Relaxed structures: Fddd TiSi2(111) on Pm-3m AuZn(100)

4 cells of TiSi2(111) on 9 of AuZn(100), with [1-21] along [010]; the film is strained by +2.6% and −3.9% in the plane and +0.1% along its normal. The learned potential PET-MAD placed the film on the substrate, for up to three pairs of terminations. DFT then relaxed up to 6 Å on each side of the interface, with the rest of the substrate held and the rest of the film rigid, and the same atoms of each slab alone.

The interface (36 Au, 64 Si, 32 Ti and 36 Zn atoms), relaxed in r2SCAN+rVV10:
168
Lattice="-9.4196 0 0 -3.1399 -9.4196 0 0 0 40.32" pbc="T T F"
Zn -10.993 -7.85 7.056
Zn -7.853 -7.85 7.056
Zn -4.714 -7.85 7.056
Zn -7.853 -4.71 7.056
Zn -4.714 -4.71 7.056
Zn -1.574 -4.71 7.056
Zn -7.853 -1.571 7.056
Zn -4.714 -1.571 7.056
Zn -1.574 -1.571 7.056
Au -9.422 -6.282 8.43
Au -6.282 -6.282 8.43
Au -3.143 -6.282 8.43
Au -9.422 -3.142 8.43
Au -6.282 -3.142 8.43
Au -3.143 -3.142 8.43
Au -6.282 -0.002 8.43
Au -3.143 -0.002 8.43
Au -0.003 -0.002 8.43
Zn -10.991 -7.85 10.044
Zn -7.851 -7.85 10.044
Zn -4.711 -7.85 10.044
Zn -7.851 -4.71 10.044
Zn -4.711 -4.71 10.044
Zn -1.571 -4.71 10.044
Zn -7.851 -1.57 10.044
Zn -4.711 -1.57 10.044
Zn -1.571 -1.57 10.044
Au -9.422 -6.282 11.578
Au -6.282 -6.282 11.578
Au -3.142 -6.282 11.578
Au -9.422 -3.143 11.578
Au -6.282 -3.143 11.578
Au -3.142 -3.143 11.578
Au -6.282 -0.003 11.578
Au -3.142 -0.003 11.578
Au -0.002 -0.003 11.578
Zn -4.683 -7.855 13.099
Zn -4.75 -4.721 13.084
Zn -7.849 -1.542 13.126
Zn -7.922 -7.944 13.217
Zn -10.977 -7.848 13.158
Zn -10.874 -4.661 13.244
Zn -7.911 -4.732 13.183
Zn -1.524 -1.677 13.185
Zn -4.758 -1.462 13.181
Au -6.292 -6.327 14.599
Au -3.145 -6.23 14.638
Au -3.269 -3.183 14.639
Au -6.289 -3.078 14.639
Au -3.181 -9.417 14.679
Au -3.05 -0.024 14.675
Au -9.44 -6.407 14.837
Au -9.09 -3.088 14.933
Au -6.477 -0.008 14.942
Zn -10.897 -4.603 16.131
Zn -4.751 -7.76 16.229
Zn -1.504 -1.779 16.156
Zn -4.71 -1.538 16.207
Zn -7.688 -7.835 16.324
Zn -4.99 -4.576 16.294
Zn -11.174 -7.855 16.425
Zn -7.673 -4.922 16.398
Zn -8.379 -1.011 16.847
Au -3.238 -5.916 17.504
Au -6.573 -2.722 17.521
Au -2.986 -0.253 17.592
Au -9.381 -6.319 17.805
Au -3.04 -3.13 17.828
Au -9.248 -9.335 18.015
Au -9.354 -3.418 17.978
Au -6.041 -6.272 18.25
Au -3.571 -8.628 18.458
Si -7.213 -8.344 19.329
Si -11.339 -6.816 19.275
Si -5.751 -3.992 19.35
Si -9.624 -1.453 19.359
Si -9.046 -5.009 20.06
Si -7.507 -0.293 20.147
Si -3.619 -2.692 20.19
Ti -3.788 -5.232 20.314
Si -5.118 -7.433 20.399
Ti -7.73 -2.813 20.391
Ti -2.277 -0.515 20.413
Ti -9.265 -7.569 20.463
Ti -6.77 -5.629 21.224
Ti -1.248 -3.208 21.232
Ti -2.804 -7.986 21.332
Ti -5.187 -0.888 21.259
Si -10.899 -5.748 21.576
Si -5.455 -3.429 21.699
Si -7.035 -8.163 21.765
Si -9.337 -1.084 21.77
Si -9.942 -8.639 22.64
Si -4.433 -6.238 22.613
Si -8.387 -3.925 22.592
Si -2.88 -1.566 22.628
Si -8.673 -6.41 22.827
Si -3.145 -4.046 22.807
Si -7.091 -1.693 22.814
Si -4.734 -8.76 22.85
Si -7.734 -9.277 23.831
Si -11.653 -6.9 23.77
Si -6.172 -4.569 23.79
Si -10.087 -2.208 23.803
Ti -6.351 -7.099 24.121
Ti -10.282 -4.745 24.099
Ti -4.791 -2.402 24.097
Ti -8.714 -0.035 24.12
Ti -9.331 -7.538 25.036
Ti -3.836 -5.184 25.036
Ti -7.761 -2.829 25.036
Ti -2.266 -0.474 25.036
Si -4.016 -7.733 25.368
Si -7.941 -5.378 25.368
Si -2.446 -3.023 25.368
Si -6.371 -0.668 25.368
Si -7.016 -8.223 26.315
Si -10.941 -5.868 26.315
Si -5.446 -3.514 26.315
Si -9.371 -1.159 26.315
Si -11.242 -8.366 26.55
Si -5.748 -6.011 26.55
Si -9.672 -3.656 26.55
Si -4.178 -1.301 26.55
Si -4.823 -8.853 27.495
Si -8.748 -6.498 27.495
Si -3.253 -4.144 27.495
Si -7.178 -1.789 27.495
Ti -8.929 -9.046 27.829
Ti -3.434 -6.691 27.829
Ti -7.359 -4.336 27.829
Ti -1.864 -1.981 27.829
Ti -6.421 -7.142 28.73
Ti -10.346 -4.787 28.73
Ti -4.851 -2.432 28.73
Ti -8.776 -0.077 28.73
Si -10.504 -7.315 29.049
Si -5.01 -4.96 29.049
Si -8.934 -2.605 29.049
Si -3.439 -0.25 29.049
Si -4.128 -7.865 30.039
Si -8.053 -5.511 30.039
Si -2.558 -3.156 30.039
Si -6.483 -0.801 30.039
Si -8.331 -7.997 30.26
Si -2.836 -5.642 30.26
Si -6.761 -3.287 30.26
Si -1.266 -0.932 30.26
Si -11.32 -8.482 31.036
Si -5.825 -6.128 31.036
Si -9.75 -3.773 31.036
Si -4.255 -1.418 31.036
Ti -6.035 -8.694 31.62
Ti -9.96 -6.339 31.62
Ti -4.465 -3.984 31.62
Ti -8.39 -1.629 31.62
Ti -9.022 -9.145 32.423
Ti -3.528 -6.79 32.423
Ti -7.452 -4.436 32.423
Ti -1.958 -2.081 32.423
Si -3.827 -9.35 32.765
Si -7.752 -6.995 32.765
Si -2.258 -4.64 32.765
Si -6.182 -2.285 32.765
Si -11.172 -8.341 33.398
Si -5.677 -5.986 33.398
Si -9.602 -3.631 33.398
Si -4.107 -1.277 33.398

The strained slab of Fddd TiSi2(111) alone (64 Si and 32 Ti atoms), relaxed in r2SCAN+rVV10:
96
Lattice="-9.4196 0 0 -3.1399 -9.4196 0 0 0 28" pbc="T T F"
Si -7.126 -8.239 6.989
Si -11.05 -5.883 6.989
Si -5.556 -3.529 6.989
Si -9.48 -1.174 6.989
Si -5.031 -7.276 7.632
Si -8.955 -4.921 7.632
Si -3.461 -2.566 7.632
Si -7.385 -0.211 7.632
Ti -9.277 -7.485 7.991
Ti -3.783 -5.13 7.991
Ti -7.707 -2.775 7.991
Ti -2.213 -0.42 7.991
Ti -2.846 -7.984 8.774
Ti -6.771 -5.629 8.774
Ti -1.276 -3.274 8.774
Ti -5.201 -0.919 8.774
Si -7.013 -8.17 9.349
Si -10.938 -5.815 9.349
Si -5.443 -3.46 9.349
Si -9.368 -1.105 9.349
Si -9.978 -8.669 10.148
Si -4.483 -6.314 10.148
Si -8.408 -3.96 10.148
Si -2.913 -1.605 10.148
Si -4.757 -8.785 10.387
Si -8.682 -6.43 10.387
Si -3.187 -4.075 10.387
Si -7.112 -1.72 10.387
Si -7.767 -9.321 11.367
Si -11.692 -6.966 11.367
Si -6.197 -4.611 11.367
Si -10.122 -2.256 11.367
Ti -6.374 -7.147 11.676
Ti -10.299 -4.793 11.676
Ti -4.804 -2.438 11.676
Ti -8.729 -0.083 11.676
Ti -9.36 -7.578 12.605
Ti -3.866 -5.223 12.605
Ti -7.79 -2.868 12.605
Ti -2.296 -0.513 12.605
Si -4.046 -7.772 12.937
Si -7.97 -5.418 12.937
Si -2.476 -3.063 12.937
Si -6.4 -0.708 12.937
Si -7.046 -8.263 13.884
Si -10.971 -5.908 13.884
Si -5.476 -3.553 13.884
Si -9.401 -1.198 13.884
Si -11.272 -8.405 14.119
Si -5.777 -6.051 14.119
Si -9.702 -3.696 14.119
Si -4.207 -1.341 14.119
Si -4.853 -8.893 15.064
Si -8.778 -6.538 15.064
Si -3.283 -4.183 15.064
Si -7.208 -1.828 15.064
Ti -8.959 -9.085 15.398
Ti -3.464 -6.731 15.398
Ti -7.388 -4.376 15.398
Ti -1.894 -2.021 15.398
Ti -6.451 -7.182 16.299
Ti -10.376 -4.827 16.299
Ti -4.881 -2.472 16.299
Ti -8.806 -0.117 16.299
Si -10.534 -7.355 16.618
Si -5.039 -5 16.618
Si -8.964 -2.645 16.618
Si -3.469 -0.29 16.618
Si -4.158 -7.905 17.608
Si -8.083 -5.55 17.608
Si -2.588 -3.195 17.608
Si -6.513 -0.84 17.608
Si -8.36 -8.036 17.829
Si -2.866 -5.682 17.829
Si -6.79 -3.327 17.829
Si -1.296 -0.972 17.829
Si -11.35 -8.522 18.605
Si -5.855 -6.167 18.605
Si -9.78 -3.812 18.605
Si -4.285 -1.458 18.605
Ti -6.065 -8.733 19.189
Ti -9.99 -6.378 19.189
Ti -4.495 -4.023 19.189
Ti -8.42 -1.669 19.189
Ti -9.052 -9.185 19.992
Ti -3.557 -6.83 19.992
Ti -7.482 -4.475 19.992
Ti -1.988 -2.12 19.992
Si -3.857 -9.39 20.333
Si -7.782 -7.035 20.333
Si -2.287 -4.68 20.333
Si -6.212 -2.325 20.333
Si -11.202 -8.381 20.967
Si -5.707 -6.026 20.967
Si -9.632 -3.671 20.967
Si -4.137 -1.316 20.967

The interface (36 Au, 64 Si, 32 Ti and 36 Zn atoms), relaxed in r2SCAN+rVV10:
168
Lattice="-9.4196 0 0 -3.1399 -9.4196 0 0 0 40.32" pbc="T T F"
Au -9.424 -6.282 7.027
Au -6.284 -6.282 7.027
Au -3.144 -6.282 7.027
Au -9.424 -3.142 7.027
Au -6.284 -3.142 7.027
Au -3.144 -3.142 7.027
Au -6.284 -0.003 7.027
Au -3.144 -0.003 7.027
Au -0.004 -0.003 7.027
Zn -10.992 -7.849 8.439
Zn -7.852 -7.849 8.439
Zn -4.713 -7.849 8.439
Zn -7.852 -4.71 8.439
Zn -4.713 -4.71 8.439
Zn -1.573 -4.71 8.439
Zn -7.852 -1.57 8.439
Zn -4.712 -1.57 8.439
Zn -1.573 -1.57 8.439
Au -9.418 -9.416 10.095
Au -6.278 -9.416 10.095
Au -3.138 -9.416 10.095
Au -9.418 -6.276 10.095
Au -6.278 -6.276 10.095
Au -3.138 -6.276 10.095
Au -9.418 -3.136 10.095
Au -6.278 -3.136 10.095
Au -3.138 -3.136 10.095
Zn -10.989 -7.847 11.639
Zn -7.849 -7.847 11.639
Zn -4.71 -7.847 11.639
Zn -7.849 -4.707 11.639
Zn -4.71 -4.707 11.639
Zn -1.57 -4.707 11.639
Zn -7.849 -1.567 11.639
Zn -4.71 -1.567 11.639
Zn -1.57 -1.567 11.639
Au -6.229 -6.237 13.14
Au -12.499 -9.398 13.162
Au -9.502 -6.329 13.181
Au -3.176 -6.248 13.216
Au -9.407 -3.137 13.204
Au -6.375 -3.118 13.241
Au -3.065 -3.099 13.194
Au -3.229 -0.044 13.191
Au -6.251 -0.011 13.255
Zn -4.76 -7.943 14.661
Zn -7.805 -7.702 14.723
Zn -7.99 -4.845 14.741
Zn -1.474 -1.475 14.74
Zn -10.981 -4.819 14.786
Zn -4.612 -4.445 14.791
Zn -11.055 -7.853 14.853
Zn -4.766 -1.753 14.86
Zn -7.894 -1.403 14.866
Au -6.133 -6.09 16.076
Au -9.271 -9.25 16.243
Au -9.409 -3.161 16.183
Au -3.209 -0.105 16.204
Au -3.311 -6.334 16.262
Au -6.535 -3.211 16.42
Au -2.888 -3.083 16.476
Au -3.579 -9.215 16.701
Au -8.718 -6.45 16.997
Zn -10.83 -5.09 17.486
Zn -7.887 -1.15 17.599
Zn -10.925 -7.728 17.707
Zn -4.709 -1.798 17.818
Zn -4.693 -4.596 17.875
Zn -5.142 -7.314 18.044
Zn -7.698 -8.637 18.248
Zn -1.098 -1.919 18.201
Zn -8.411 -4.21 18.39
Si -6.733 -2.574 19.099
Si -2.536 -3.877 19.249
Si -4.155 -9.099 19.316
Si -7.928 -6.465 19.459
Si -5.751 -5.531 20.035
Si -11.444 -7.918 20.141
Si -4.342 -0.801 20.137
Ti -10.196 -5.724 20.278
Si -9.835 -3.2 20.338
Ti -8.509 -1.019 20.336
Ti -4.617 -3.336 20.393
Ti -6.152 -8.035 20.45
Ti -2.041 -1.419 21.144
Ti -9.105 -8.444 21.231
Ti -7.527 -3.849 21.155
Ti -3.6 -6.148 21.279
Si -6.238 -1.573 21.56
Si -3.853 -8.668 21.716
Si -2.347 -3.977 21.712
Si -7.778 -6.345 21.818
Si -6.837 -9.168 22.591
Si -10.729 -6.787 22.566
Si -5.244 -4.449 22.586
Si -9.15 -2.07 22.58
Si -10.996 -9.279 22.792
Si -5.508 -6.921 22.812
Si -9.455 -4.572 22.789
Si -3.968 -2.227 22.789
Si -6.947 -2.731 23.734
Si -8.551 -7.463 23.797
Si -3.039 -5.098 23.797
Si -1.466 -0.388 23.772
Ti -3.224 -7.64 24.083
Ti -7.153 -5.274 24.085
Ti -1.649 -2.923 24.072
Ti -5.588 -0.582 24.073
Ti -6.203 -8.074 25.004
Ti -10.128 -5.719 25.004
Ti -4.633 -3.364 25.004
Ti -8.558 -1.009 25.004
Si -10.308 -8.268 25.336
Si -4.813 -5.913 25.336
Si -8.738 -3.558 25.336
Si -3.243 -1.204 25.336
Si -3.889 -8.759 26.283
Si -7.813 -6.404 26.283
Si -2.319 -4.049 26.283
Si -6.243 -1.694 26.283
Si -8.115 -8.901 26.518
Si -2.62 -6.546 26.518
Si -6.545 -4.192 26.518
Si -1.05 -1.837 26.518
Si -11.115 -9.389 27.463
Si -5.62 -7.034 27.463
Si -9.545 -4.679 27.463
Si -4.05 -2.324 27.463
Ti -9.726 -7.226 27.797
Ti -4.231 -4.872 27.797
Ti -8.156 -2.517 27.797
Ti -2.661 -0.162 27.797
Ti -3.293 -7.678 28.698
Ti -7.218 -5.323 28.698
Ti -1.723 -2.968 28.698
Ti -5.648 -0.613 28.698
Si -7.376 -7.851 29.017
Si -1.882 -5.496 29.017
Si -5.807 -3.141 29.017
Si -0.312 -0.786 29.017
Si -10.42 -8.401 30.007
Si -4.925 -6.046 30.007
Si -8.85 -3.691 30.007
Si -3.356 -1.336 30.007
Si -5.203 -8.532 30.228
Si -9.128 -6.178 30.228
Si -3.633 -3.823 30.228
Si -7.558 -1.468 30.228
Si -8.192 -9.018 31.004
Si -2.698 -6.663 31.004
Si -6.622 -4.308 31.004
Si -1.128 -1.953 31.004
Ti -12.327 -9.229 31.588
Ti -6.832 -6.874 31.588
Ti -10.757 -4.519 31.588
Ti -5.263 -2.164 31.588
Ti -9.819 -7.326 32.391
Ti -4.325 -4.971 32.391
Ti -8.25 -2.616 32.391
Ti -2.755 -0.262 32.391
Si -4.625 -7.531 32.733
Si -8.55 -5.176 32.733
Si -3.055 -2.821 32.733
Si -6.98 -0.466 32.733
Si -8.044 -8.877 33.366
Si -2.549 -6.522 33.366
Si -6.474 -4.167 33.366
Si -0.98 -1.812 33.366
